Relaxed crystal structures

B2F4 (P21/c), relaxed in rev-vdW-DF2:
{"group": "P2_1/c", "cell": {"a": 4.748, "b": 6.5, "c": 6.491, "beta": 125.02}, "sites": [["B", "4e", 0.1473, 0.0659, 0.1349], ["F", "4e", 0.0484, 0.2063, 0.2316], ["F", "4e", 0.4836, 0.0338, 0.2595]]}

Ba(BF4)2 (C2/m), relaxed in rev-vdW-DF2:
{"group": "C2/m", "cell": {"a": 12.575, "b": 5.039, "c": 4.775, "beta": 111.99}, "sites": [["Ba", "2a", 0, 0, 0], ["B", "4i", 0.3476, 0, 0.2891], ["F", "4i", 0.2283, 0, 0.1433], ["F", "4i", 0.4002, 0, 0.0696], ["F", "8j", 0.1156, 0.2697, 0.5326]]}

Hf2BN (Cmcm), relaxed in rev-vdW-DF2:
{"group": "Cmcm", "cell": {"a": 3.329, "b": 18.604, "c": 3.171}, "sites": [["Hf", "4c", 0, 0.0723, 0.25], ["Hf", "4c", 0, 0.3077, 0.25], ["B", "4c", 0, 0.4753, 0.25], ["N", "4c", 0, 0.1904, 0.25]]}

CuBSe2 (I-42d), relaxed in rev-vdW-DF2:
{"group": "I-42d", "cell": {"a": 5.314, "c": 9.687}, "sites": [["Cu", "4a", 0, 0, 0], ["B", "4b", 0, 0, 0.5], ["Se", "8d", 0.2967, 0.25, 0.125]]}

ZrSn(BO3)2 (R-3), relaxed in rev-vdW-DF2:
{"group": "R-3", "cell": {"a": 5.065, "c": 16.489}, "sites": [["Zr", "3a", 0, 0, 0], ["Sn", "3b", 0, 0, 0.5], ["B", "6c", 0, 0, 0.2589], ["O", "18f", 0.0377, 0.424, 0.4084]]}

CaZr(BO3)2 (R-3), relaxed in rev-vdW-DF2:
{"group": "R-3", "cell": {"a": 4.952, "c": 16.063}, "sites": [["Ca", "3a", 0, 0, 0], ["Zr", "3b", 0, 0, 0.5], ["B", "6c", 0, 0, 0.244], ["O", "18f", 0.0325, 0.2942, 0.2444]]}
